Relaxed surfaces of Sn2SeTe2 (C2/m)

Miller indices refer to the conventional cell with roughly a = 7.2 Å, b = 12.6 Å, c = 7.3 Å, beta = 108.5°. A slab's termination, or an adsorbate's site, needn't be the most stable one. Unless it was free, the lattice is the bulk crystal's, which may come from another functional.

A (131) slab (8 Se, 16 Sn and 16 Te atoms), relaxed in r2SCAN+rVV10:
40
Lattice="9.4339 0 0 -3.53 10.8104 0 0 0 23.4613" pbc="T T F"
Te 7.189 2.43 6.795
Se 1.991 9.6 6.799
Te -0.201 6.071 7.024
Te 1.517 0.257 7.082
Te 5.416 7.753 7.176
Sn 4.392 1.376 7.314
Se 3.308 4.099 7.283
Sn 0.653 3.185 7.369
Sn 4.416 10.524 7.415
Sn 2.565 7.049 7.542
Sn -0.35 5.979 9.93
Sn 3.378 4.05 10.032
Se 0.668 3.243 10.066
Sn 1.475 0.506 10.18
Te 4.43 1.202 10.181
Te 6.341 4.878 10.192
Sn 5.486 7.763 10.236
Se -1.331 8.604 10.321
Te 4.439 10.611 10.272
Te 2.503 7.007 10.387
Se 5.568 7.823 13.14
Te 1.734 9.42 13.074
Te -0.201 5.816 13.19
Sn -1.248 8.664 13.226
Te 1.427 0.739 13.269
Te 3.337 4.415 13.28
Sn 6.292 5.111 13.281
Sn 4.389 1.566 13.429
Se 7.1 2.374 13.395
Sn 4.588 10.448 13.532
Sn 1.673 9.378 15.919
Sn -0.178 5.904 16.046
Sn 7.114 2.432 16.092
Sn 3.376 4.241 16.148
Se 4.459 1.518 16.178
Te -1.179 8.675 16.285
Te 6.251 5.359 16.379
Te 4.439 10.356 16.438
Te 0.578 3.187 16.666
Se 2.246 6.827 16.662

A (001) slab (8 Se, 16 Sn and 16 Te atoms), relaxed in r2SCAN+rVV10:
40
Lattice="7.2746 0 0 0.4837 12.308 0 0 0 27.8992" pbc="T T F"
Sn 5.521 3.121 7.217
Te 4.448 0.848 8.681
Te 0.766 2.922 8.683
Te 0.974 7.071 8.8
Te 4.648 9.038 8.809
Se 4.603 5 9.025
Se 1.099 11.096 8.997
Sn 6.835 0.822 10.475
Sn 6.935 5.037 10.53
Sn 7.096 9.177 10.462
Sn 3.424 3.008 10.604
Sn 3.323 7.097 10.638
Sn 3.325 11.006 10.568
Se 5.701 2.976 12.119
Se 2.154 9.114 12.149
Te 5.902 11.22 12.331
Te 1.885 0.962 12.383
Te 2.046 5.029 12.421
Te 5.806 7.145 12.367
Sn 4.659 4.836 13.919
Sn 1.09 11.113 13.98
Te 3.38 2.679 15.516
Te 7.218 8.805 15.532
Te 3.703 10.92 15.478
Te 7.121 4.729 15.568
Se 6.839 0.666 15.78
Se 3.595 6.836 15.75
Sn 1.841 0.633 17.295
Sn 2.424 4.943 17.331
Sn 2.426 8.852 17.262
Sn 5.705 2.82 17.425
Sn 5.927 6.772 17.437
Sn 6.089 10.912 17.369
Se 4.651 4.853 18.902
Se 1.146 10.95 18.875
Te 1.102 6.912 19.09
Te 4.775 8.878 19.099
Te 4.499 0.719 19.216
Te 0.818 2.793 19.218
Sn 7.02 0.52 20.682

A (11-2) slab (8 Se, 16 Sn and 16 Te atoms), relaxed in r2SCAN+rVV10 with the first 15 atoms held:
40
Lattice="7.2746 0 0 1.4882 12.5042 0 0 0 28.3402" pbc="T T F"
Sn 4.426 9.639 11.784
Se 3.243 7.126 12.03
Te 0.844 1.578 12.504
Sn 8.26 11.414 12.936
Te 6.914 8.744 13.368
Se 4.516 3.197 13.843
Sn 3.332 0.684 14.088
Te 3.399 10.484 14.498
Sn 2.181 7.742 14.612
Te 0.964 5 14.726
Sn 6.817 2.296 15.135
Se 7.122 12.287 15.381
Te 4.724 6.74 15.856
Sn 3.377 4.071 16.288
Te 2.03 1.401 16.719
Se 5.383 5.275 7.115
Sn 4.347 2.772 7.477
Te 2.043 7.335 7.949
Sn 3.154 9.993 7.951
Sn 7.703 4.382 8.379
Se 6.603 1.879 8.736
Te 5.628 8.918 9.065
Sn 4.371 6.229 9.416
Te 3.1 3.569 10.021
Se 2.152 10.562 10.465
Sn 0.965 8.038 10.756
Te 6.757 5.293 11.007
Sn 5.612 2.539 11.184
Te 5.817 12.358 11.362
Se 8.22 8.279 17.168
Sn 7.285 5.716 17.481
Te 5.765 3.147 17.83
Sn 4.702 0.308 17.935
Sn 3.46 7.406 18.502
Se 2.282 4.87 18.649
Te 4.699 10.374 18.689
Sn 7.31 9.665 19.223
Te 1.438 12.002 19.2
Te 6.016 6.062 20.103
Te 7.769 7.838 21.235

A (10-1) slab (8 Se, 16 Sn and 16 Te atoms), relaxed in r2SCAN+rVV10:
40
Lattice="8.4182 0 0 0 12.7388 0 0 0 23.1576" pbc="T T F"
Te 2.142 4.344 7.001
Te 6.324 4.356 7.033
Te 2.142 8.395 7.001
Te 6.324 8.382 7.033
Se 2.253 0 7.211
Se 6.105 0 7.214
Sn 4.171 1.983 7.435
Sn 4.171 10.755 7.435
Sn 0.081 6.369 7.535
Sn 4.152 6.369 7.465
Sn 2.045 0 9.897
Sn 6.375 0 9.901
Te 0.033 2.192 9.943
Te 0.033 10.547 9.943
Se 4.31 6.369 10.122
Sn 6.266 4.365 10.167
Se 8.25 6.369 10.176
Sn 6.266 8.374 10.167
Te 4.177 2.114 10.314
Te 4.177 10.625 10.314
Te 2.021 4.256 12.843
Te 2.021 8.483 12.843
Se 1.889 0 13.036
Se 6.367 0 12.982
Sn 8.35 2.005 12.991
Sn 8.35 10.734 12.991
Te 6.165 4.178 13.214
Te 6.165 8.561 13.214
Sn 4.153 6.369 13.26
Sn 8.241 6.369 13.257
Sn 6.117 0 15.623
Sn 2.047 0 15.692
Sn 2.027 4.386 15.722
Sn 2.027 8.353 15.722
Se 0.093 6.369 15.943
Se 3.945 6.369 15.946
Te 8.292 2.013 16.124
Te 8.292 10.726 16.124
Te 4.056 2.025 16.157
Te 4.056 10.714 16.157

A (151) slab (10 Se, 20 Sn and 20 Te atoms), relaxed in r2SCAN+rVV10:
50
Lattice="11.3721 0 0 -2.7008 12.2994 0 0 0 24.503" pbc="T T F"
Te 0.466 2.799 7.024
Te 5.43 2.968 7.233
Sn 8.561 2.973 7.212
Se 0.207 12.052 7.514
Se 8.636 0.328 7.935
Sn 5.606 0.233 8.052
Sn 0.332 0.216 8.231
Te 3.158 9.446 8.258
Te 8.746 9.61 8.512
Sn 0.323 9.735 8.788
Te -0.035 6.777 9.199
Te 5.935 6.724 9.268
Sn 3.018 6.844 9.596
Sn 0.243 3.815 9.705
Se 8.618 3.692 9.882
Sn 5.804 3.892 10.007
Se 3.004 4.134 10.141
Sn 8.578 1.006 10.587
Te 5.536 1.006 10.818
Te 0.28 1.03 10.938
Sn 8.728 10.303 11.528
Te 5.694 10.389 11.522
Te 0.404 10.456 11.552
Se 3.01 7.421 12.233
Sn 0.171 7.503 12.252
Sn 5.857 7.503 12.252
Se 8.703 7.584 12.27
Te -0.063 4.55 12.951
Te 6.02 4.616 12.981
Sn 2.985 4.703 12.975
Te 2.763 1.676 13.565
Te 8.878 1.7 13.685
Sn 5.836 1.7 13.916
Se 8.709 10.871 14.362
Sn 5.909 11.113 14.496
Se 3.095 11.314 14.621
Sn 0.098 11.19 14.798
Sn 8.695 8.162 14.907
Te 5.779 8.282 15.235
Te 0.377 8.228 15.305
Sn 0.019 5.271 15.715
Te 2.968 5.396 15.991
Te 8.556 5.56 16.245
Sn 2.71 2.49 16.272
Sn 8.808 2.473 16.451
Se 5.778 2.378 16.568
Se 0.134 2.953 16.989
Sn 3.152 12.033 17.291
Te 6.283 12.038 17.27
Te -0.125 12.207 17.479

A (13-1) slab (16 Se, 32 Sn and 32 Te atoms), relaxed in r2SCAN+rVV10 with the first 32 atoms held:
80
Lattice="8.4182 0 0 3.9786 21.2886 0 0 0 27.8885" pbc="T T F"
Te 4.107 7.978 12.12
Te 10.305 18.622 12.12
Te 8.393 0.853 12.158
Se 6.387 4.547 12.237
Se 1.877 4.563 12.249
Te 6.173 11.497 12.158
Se 4.168 15.192 12.237
Se 8.075 15.208 12.249
Te 8.29 8.258 12.329
Te 6.07 18.902 12.329
Te 4.158 1.133 12.367
Te 10.356 11.777 12.367
Sn 8.341 3.364 13.838
Sn 6.122 14.009 13.838
Sn 1.989 6.833 13.944
Sn 6.198 6.833 13.944
Sn 3.979 17.477 13.944
Sn 8.188 17.477 13.944
Sn 4.055 10.301 14.051
Sn 10.254 20.946 14.051
Te 2.041 1.889 15.522
Te 8.239 12.533 15.522
Te 4.107 5.408 15.56
Se 2.101 9.103 15.639
Te 10.305 16.053 15.56
Se 8.3 19.747 15.639
Te 6.224 2.169 15.731
Se 6.009 9.119 15.651
Te 4.004 12.813 15.731
Se 3.79 19.763 15.651
Te 8.29 5.688 15.769
Te 6.07 16.332 15.769
Sn 6.009 18.899 7.112
Sn 4.246 0.702 7.171
Sn 10.381 18.947 7.207
Sn 10.379 11.652 7.339
Te 4.207 3.29 8.533
Te 2.111 7.051 8.641
Te 4.004 17.535 8.6
Te 8.174 17.598 8.563
Te 8.361 3.368 8.69
Te 6.113 13.974 8.758
Se 6.217 21.131 8.798
Se 3.91 10.58 8.93
Se 8.412 10.559 8.911
Te 10.367 14.163 8.885
Se 10.16 21.136 8.878
Te 4.344 6.117 9.927
Sn 2.057 2.311 10.382
Sn 1.927 9.48 10.446
Sn 8.238 12.869 10.4
Sn 4.048 12.794 10.486
Sn 8.151 20.059 10.516
Sn 6.311 2.272 10.557
Sn 8.443 5.726 10.585
Sn 6.108 16.339 10.682
Sn 4.069 7.971 17.206
Sn 8.306 0.75 17.332
Sn 10.152 18.584 17.303
Sn 2.026 4.251 17.373
Sn 6.129 11.516 17.403
Sn 8.25 14.83 17.443
Sn 4.141 0.71 17.507
Sn 10.357 11.441 17.489
Te 5.832 18.193 17.962
Se 8.435 3.174 19.011
Te 8.228 10.147 19.003
Se 6.267 13.73 18.958
Se 10.183 13.751 18.978
Se 3.96 3.179 19.091
Te 4.064 10.336 19.13
Te 8.066 17.259 19.247
Te 10.234 20.942 19.199
Te 2.003 6.712 19.326
Te 6.173 6.775 19.289
Te 5.97 21.02 19.355
Sn 8.216 12.658 20.55
Sn 1.953 2.319 20.717
Sn 8.214 5.363 20.682
Sn 4.168 5.411 20.777

A (31-2) slab (10 Se, 20 Sn and 20 Te atoms), relaxed in r2SCAN+rVV10 with the first 18 atoms held:
50
Lattice="9.4339 0 0 -2.9326 14.9847 0 0 0 24.507" pbc="T T F"
Sn 6.203 7.104 10.388
Te 6.109 10.086 10.726
Sn 6.08 13.167 10.724
Se 8.982 0.966 10.898
Te -0.426 7.002 11.453
Sn -0.397 10.023 11.466
Te -0.368 13.044 11.479
Se 2.591 4.095 12.034
Sn 2.56 6.879 12.207
Te 2.531 9.96 12.206
Sn 2.437 12.942 12.544
Te 5.275 0.939 12.883
Sn 5.247 4.021 12.881
Se 5.216 6.804 13.054
Sn 8.203 0.877 13.622
Te 8.232 3.897 13.635
Te 5.242 12.841 13.609
Se -1.175 9.934 14.19
Te 6.134 10.975 6.1
Sn 4.139 13.724 7.014
Te 7.121 1.682 7.34
Te -2.426 13.55 7.436
Se 7.168 7.206 7.786
Te 0.854 4.136 8.073
Sn 7.278 9.756 8.174
Sn 0.39 1.357 8.341
Sn 0.41 7.213 8.666
Se 0.335 10.076 8.738
Te 3.474 1.192 9.134
Te 3.498 7.093 9.298
Sn 3.348 4.026 9.478
Se 3.459 13.354 9.681
Sn 6.241 1.062 10.078
Te 6.294 4.139 10.082
Te 1.678 0.777 14.487
Sn -1.148 12.724 14.465
Sn 1.584 3.822 14.952
Sn 1.537 10.028 14.999
Te 1.599 6.729 15.136
Se 1.496 12.777 15.085
Sn 4.55 6.799 15.683
Te 4.409 3.784 15.8
Se 7.418 0.89 16.285
Te 4.33 9.625 16.278
Sn 7.526 3.621 16.437
Sn 7.072 9.618 16.532
Te 7.251 6.806 16.92
Sn 0.533 0.716 17.201
Se 0.661 3.471 17.435
Te -1.718 12.181 17.351

A (010) slab (6 Se, 12 Sn and 12 Te atoms), relaxed in r2SCAN+rVV10:
30
Lattice="7.0286 0 0 2.0793 6.8096 0 0 0 31.3128" pbc="T T F"
Te 5.509 1.547 7.274
Sn 1.04 3.405 7.328
Te 3.599 5.262 7.274
Sn 0 0 9.157
Se 2.175 1.866 9.335
Sn 4.554 3.405 9.323
Se 6.933 4.944 9.335
Sn 1.04 3.405 11.304
Te 5.682 1.604 11.493
Te 3.426 5.206 11.493
Te 2.161 1.594 13.516
Te 6.947 5.216 13.516
Sn 4.554 3.405 13.635
Sn 3.514 0 15.656
Se 5.702 1.848 15.656
Sn 1.04 3.405 15.656
Se 3.406 4.961 15.656
Sn 4.554 3.405 17.677
Te 2.161 1.594 17.797
Te 6.947 5.216 17.797
Te 5.682 1.604 19.819
Te 3.426 5.206 19.819
Sn 1.04 3.405 20.008
Se 2.175 1.866 21.978
Sn 4.554 3.405 21.99
Se 6.933 4.944 21.978
Sn 0 0 22.155
Te 5.509 1.547 24.038
Sn 1.04 3.405 23.985
Te 3.599 5.262 24.038

A (35-1) slab (14 Se, 28 Sn and 28 Te atoms), relaxed in r2SCAN+rVV10:
70
Lattice="10.8733 0 0 1.514 16.264 0 0 0 26.0076" pbc="T T F"
Te 3.981 3.578 7.179
Sn 7.024 7.55 7.389
Te 9.372 12.147 7.526
Se 2.602 13.06 7.57
Sn 10.642 8.948 7.792
Sn 4.587 0.81 7.862
Se 7.751 4.98 7.965
Sn 3.648 10.715 8.086
Te 0.692 6.158 8.171
Te 7.168 13.306 8.619
Te 10.795 15.643 8.919
Te 4.572 7.324 8.988
Sn 1.638 3.34 9.085
Sn 5.511 4.619 9.427
Sn 11.621 12.878 9.355
Se 8.575 8.463 9.492
Se 2.447 0.616 9.621
Te 1.433 10.04 9.925
Te 6.312 1.691 10.038
Sn 9.369 5.855 10
Te 5.573 11.349 10.4
Sn 8.602 15.116 10.826
Te 9.91 3.058 10.948
Sn 0.069 0.254 11.158
Se 3.159 4.086 11.226
Sn 6.237 8.322 11.316
Se 9.512 12.587 11.455
Te 2.447 13.685 11.713
Sn 3.901 1.495 11.827
Te 7.084 5.522 11.97
Te 11.178 6.855 12.29
Sn 3.34 10.696 12.498
Te 6.125 14.874 12.496
Se 10.222 16.163 12.878
Sn 0.975 3.996 13.004
Sn 7.168 12.128 13.004
Se 4.115 8.093 13.13
Te 8.212 9.382 13.512
Sn 10.996 13.561 13.509
Te 1.644 1.137 13.718
Te 5.739 2.47 14.037
Sn 8.922 6.497 14.181
Te 1.016 10.571 14.294
Se 4.824 11.67 14.553
Sn 8.099 15.935 14.692
Se 9.663 3.906 14.781
Sn 1.88 7.739 14.849
Te 2.912 4.935 15.059
Sn 5.734 9.14 15.181
Te 8.764 12.908 15.608
Sn 3.453 2.138 16.008
Te 6.51 6.301 15.97
Te 2.03 14.217 16.083
Se 10.376 7.376 16.387
Se 5.762 15.794 16.516
Sn 7.312 3.374 16.581
Sn 2.715 11.378 16.652
Sn 11.185 4.652 16.922
Te 8.251 0.669 17.02
Te 3.542 8.614 17.088
Te 7.168 10.951 17.389
Te 1.257 1.834 17.836
Sn 10.688 13.542 17.922
Se 5.071 3.013 18.043
Sn 8.236 7.182 18.146
Sn 3.694 15.308 18.216
Se 11.735 11.197 18.437
Te 4.965 12.109 18.481
Sn 5.798 0.443 18.619
Te 8.841 4.415 18.829

A (15-2) slab (12 Se, 24 Sn and 24 Te atoms), relaxed in r2SCAN+rVV10 with the first 23 atoms held:
60
Lattice="10.8733 0 0 -1.8972 13.6469 0 0 0 27.7615" pbc="T T F"
Te 9.441 3.974 11.539
Sn 0.975 10.175 11.826
Te 5.279 2.73 12.114
Se 1.455 1.217 12.382
Sn 3.948 7.504 12.404
Te 8.302 0.066 12.76
Sn 0.115 6.185 12.854
Te 2.802 12.304 12.947
Sn 7.156 4.866 13.303
Se -1.224 11.153 13.325
Te 5.825 9.64 13.593
Sn 10.129 2.195 13.881
Te 1.663 8.396 14.169
Se 8.712 6.883 14.437
Sn 0.332 13.17 14.458
Te 4.687 5.732 14.815
Sn 7.373 11.851 14.908
Te 1.083 4.323 15.001
Se 7.93 3.172 15.379
Sn 3.54 10.532 15.358
Te 4.107 1.659 15.647
Sn 6.514 7.861 15.935
Te -0.056 0.416 16.223
Sn 5.364 1.453 7.216
Te 4.067 6.105 7.464
Sn 6.392 12.314 7.983
Se 6.842 3.477 8.295
Te 2.915 2.352 8.579
Sn 5.374 8.4 8.68
Te 9.944 0.878 8.901
Sn 1.588 7.05 9.226
Se 4.158 13.462 9.32
Te 0.266 11.95 9.563
Sn 4.722 4.421 9.7
Te 7.259 10.624 10.076
Se 3.156 9.1 10.2
Sn 7.576 1.886 10.347
Sn 3.641 0.519 10.732
Te 6.361 6.641 10.814
Te -0.855 8.089 10.888
Sn 8.81 12.812 11.202
Se 2.399 5.467 11.303
Se 5.019 12.622 16.463
Sn 9.502 5.141 16.605
Te 1.119 11.437 17.012
Sn 5.62 3.894 17.083
Te -0.069 7.832 17.086
Te 8.673 9.637 17.239
Sn 1.783 2.627 17.426
Se 4.288 8.887 17.528
Sn 2.785 13.643 18.024
Te 7.194 6.026 18.21
Se 3.374 4.625 18.392
Sn 5.797 10.996 18.487
Te -0.499 3.592 18.815
Te 6.485 2.025 19.118
Sn 2.087 9.617 19.074
Se 2.557 0.961 19.43
Te 3.654 11.926 20.243
Sn 4.04 2.998 20.491

A (15-2) slab (18 Se, 36 Sn and 36 Te atoms), relaxed in r2SCAN+rVV10 with the first 23 atoms held:
90
Lattice="10.8733 0 0 -1.8972 13.6469 0 0 0 33.9248" pbc="T T F"
Te 4.687 5.732 14.815
Sn 7.373 11.851 14.908
Te 1.083 4.323 15.001
Se 7.93 3.172 15.379
Sn 3.54 10.532 15.358
Te 4.107 1.659 15.647
Sn 6.514 7.861 15.935
Te -0.056 0.416 16.223
Sn 9.487 5.19 16.513
Se 5.097 12.549 16.491
Te 1.071 11.398 16.869
Sn 5.654 3.871 16.962
Te 8.341 9.99 17.056
Sn 1.821 2.551 17.412
Se 4.315 8.838 17.434
Te 0.491 7.325 17.702
Sn 2.898 13.527 17.99
Te 7.202 6.082 18.277
Se 3.378 4.569 18.545
Sn 5.871 10.856 18.567
Te 10.226 3.418 18.924
Sn 2.039 9.537 19.017
Te 6.622 2.009 19.11
Sn 5.388 1.487 7.259
Te 4.114 6.106 7.475
Sn 6.398 12.361 7.936
Se 6.876 3.481 8.375
Te 2.942 2.373 8.641
Sn 5.389 8.411 8.718
Te 9.971 0.891 8.9
Sn 1.635 7.063 9.202
Se 4.186 13.465 9.331
Te 0.296 11.933 9.586
Sn 4.742 4.452 9.753
Te 7.243 10.644 10.014
Se 3.166 9.11 10.256
Sn 7.612 1.863 10.41
Sn 3.664 0.506 10.76
Te 6.406 6.666 10.834
Te -0.864 8.175 10.807
Sn 8.812 12.793 11.167
Se 2.414 5.456 11.281
Te 9.488 3.995 11.538
Sn 0.962 10.172 11.876
Te 5.3 2.728 12.15
Se 1.414 1.168 12.367
Sn 3.94 7.482 12.402
Te 8.349 0.075 12.779
Sn 0.076 6.287 12.764
Te 2.813 12.319 13.002
Sn 7.161 4.851 13.318
Se -1.194 11.166 13.352
Te 5.819 9.645 13.6
Sn 10.143 2.219 13.886
Te 1.698 8.366 14.2
Se 8.709 6.885 14.447
Sn 0.324 13.17 14.444
Sn 9.075 8.174 19.447
Se 2.604 0.861 19.507
Te 7.725 13.032 19.803
Sn 1.124 5.545 20.069
Te 3.631 11.719 20.332
Se -0.336 10.176 20.495
Sn 4.131 2.922 20.616
Te 6.613 9.029 20.893
Sn 0.42 1.461 21.191
Te 2.949 7.726 21.157
Sn 7.35 0.317 21.519
Se 9.848 6.552 21.522
Te 5.948 5.093 21.768
Sn 8.424 11.141 22.056
Te 1.865 3.822 22.407
Se 8.831 2.383 22.609
Sn 0.54 8.537 22.774
Te 4.902 1.147 23.142
Sn 7.488 7.272 23.234
Te 1.752 11.258 23.182
Te -0.414 13.006 23.45
Sn 3.663 6.026 23.605
Se 6.194 12.295 23.651
Sn 6.57 3.38 24.127
Te 9.078 9.39 24.366
Se 5.268 8.02 24.56
Sn 9.552 0.766 24.663
Te 1.386 7.002 24.996
Te 8.381 5.4 25.248
Sn 3.995 12.99 25.22
Se 4.451 4.345 25.567
Te 7.381 1.678 26.393
Sn 5.946 6.366 26.639

A (11-1) slab (6 Se, 12 Sn and 12 Te atoms), relaxed in r2SCAN+rVV10 with the first 12 atoms held:
30
Lattice="7.2746 0 0 -2.3909 8.0715 0 0 0 29.1053" pbc="T T F"
Sn 4.426 7.856 11.582
Te 0.964 2.414 12.332
Te -0.361 6.384 12.651
Sn 3.377 0.92 13.366
Sn 2.181 4.956 13.366
Te 4.724 3.528 14.082
Te 3.399 7.498 14.401
Sn -0.063 2.056 15.151
Se 2.238 0.7 15.953
Se 1.12 4.444 15.971
Sn 3.422 3.088 16.773
Te 4.843 5.718 17.524
Te 2.235 7.209 7.179
Te 3.243 3.294 7.266
Sn 5.386 1.736 8.224
Sn 4.497 5.607 8.36
Te -0.267 4.212 8.807
Te 0.899 0.227 8.895
Sn 0.884 6.752 9.866
Se 4.506 1.078 10.724
Se 3.274 5.47 10.749
Te 5.905 1.634 17.822
Sn 1.123 0.204 18.656
Sn -0.041 4.192 18.673
Te 1.223 6.86 19.31
Te 2.374 2.678 19.61
Sn 3.893 5.416 20.257
Se -1.145 4.051 21.142
Se 4.957 7.797 21.121
Sn -0.084 6.446 21.922

A (011) slab (8 Se, 16 Sn and 16 Te atoms), relaxed in r2SCAN+rVV10:
40
Lattice="7.0286 0 0 2.0793 14.4446 0 0 0 26.0656" pbc="T T F"
Se 3.346 13.792 7.269
Sn 4.583 11.237 7.561
Te 4.789 1.009 7.909
Sn 6.881 6.115 8.57
Sn 8.248 13.088 8.74
Te 2.052 10.345 8.803
Te 4.945 8.278 8.914
Te 1.449 2.937 8.998
Sn 2.512 0.22 9.491
Se 4.978 4.677 9.949
Se 5.688 12.143 9.895
Sn 6.018 2.241 10.506
Te 1.436 6.722 10.924
Te 2.217 13.956 11.236
Sn 3.48 11.218 11.439
Sn 2.533 3.933 11.529
Te 4.912 8.607 11.757
Te 3.709 1.191 12.137
Sn 6.079 5.686 12.385
Se 7.17 3.215 12.888
Se 8.323 10.427 13.178
Sn 2.384 7.955 13.68
Te 4.754 12.45 13.929
Te 3.551 5.035 14.309
Sn 5.931 9.708 14.537
Sn 4.983 2.423 14.627
Te 8.326 14.13 14.829
Te 7.028 6.919 15.142
Sn 2.446 11.401 15.56
Se 3.486 8.964 16.117
Se 2.775 1.498 16.17
Sn 5.952 13.422 16.575
Te 7.014 10.704 17.068
Te 3.518 5.364 17.152
Sn 0.216 0.553 17.325
Te 6.411 3.296 17.262
Sn 1.582 7.526 17.495
Te 3.674 12.633 18.156
Sn 3.88 2.404 18.504
Se 7.197 14.294 18.797

A (001) slab (4 Se, 8 Sn and 8 Te atoms), relaxed in r2SCAN+rVV10 with the first 10 atoms held:
20
Lattice="7.0286 0 0 3.5143 6.3694 0 0 0 26.31" pbc="T T F"
Sn 5.989 0 10.545
Sn 2.475 1.99 10.545
Sn 5.989 4.379 10.545
Se 3.631 0 12.12
Te 7.093 2.147 12.36
Te 3.578 4.222 12.36
Sn 1.435 0 13.95
Te 2.806 2.147 15.539
Te 6.32 4.222 15.539
Se 6.267 0 15.78
Sn 3.471 0 7.173
Te 4.878 2.074 8.628
Te 8.393 4.296 8.628
Se 1.354 0 8.935
Sn 3.876 0 17.383
Sn 7.459 2.001 17.379
Sn 3.945 4.368 17.379
Se 1.568 0 18.852
Te 5.073 2.136 19.055
Te 8.587 4.233 19.055

A (24-1) slab (10 Se, 20 Sn and 20 Te atoms), relaxed in r2SCAN+rVV10 with the first 20 atoms held:
50
Lattice="10.8733 0 0 -3.8204 11.999 0 0 0 27.1411" pbc="T T F"
Te 4.482 8.41 11.219
Se -2.365 9.592 11.485
Sn 1.617 4.347 11.813
Te 1.458 11.028 12.032
Sn 5.45 5.71 12.105
Te 9.441 0.391 12.177
Sn -1.591 7.073 12.397
Se 2.391 1.827 12.725
Te 6.417 3.009 12.991
Sn 6.309 9.661 13.273
Te -0.852 4.314 13.555
Se 3.174 5.496 13.822
Sn 7.156 0.25 14.15
Sn 0.115 1.613 14.442
Te 6.997 6.931 14.369
Te 0.286 8.294 14.514
Sn 3.948 2.976 14.733
Se 4.11 9.73 15.061
Te -2.737 10.912 15.328
Sn 0.975 5.565 15.61
Sn 5.291 0.525 7.198
Te -1.198 7.918 7.296
Se 2.248 10.031 7.998
Te 2.855 0.463 8.882
Sn -0.705 5.904 9.083
Se 6.755 1.693 9.188
Te 0.027 3.316 9.368
Sn 6.991 8.54 9.448
Sn -0.03 9.727 9.455
Te 3.902 4.419 9.942
Sn 3.609 11.161 10.086
Se 7.717 6.002 10.298
Sn 4.673 1.732 10.906
Te 1.037 7.173 10.894
Te 4.629 0.259 15.91
Te 6.297 4.122 16.245
Se 8.871 1.272 16.344
Sn -1.981 8.235 16.543
Te 1.733 2.933 16.668
Sn 1.776 9.542 16.977
Sn 5.6 10.688 17.113
Se -1.178 5.677 17.502
Te 2.652 6.837 17.737
Sn 6.594 1.553 17.759
Se -0.463 9.395 18.484
Sn 7.2 5.35 18.556
Te 6.627 8.109 18.568
Te 3.257 10.947 19.073
Sn 0.27 6.965 19.464
Te 7.14 3.061 20.14
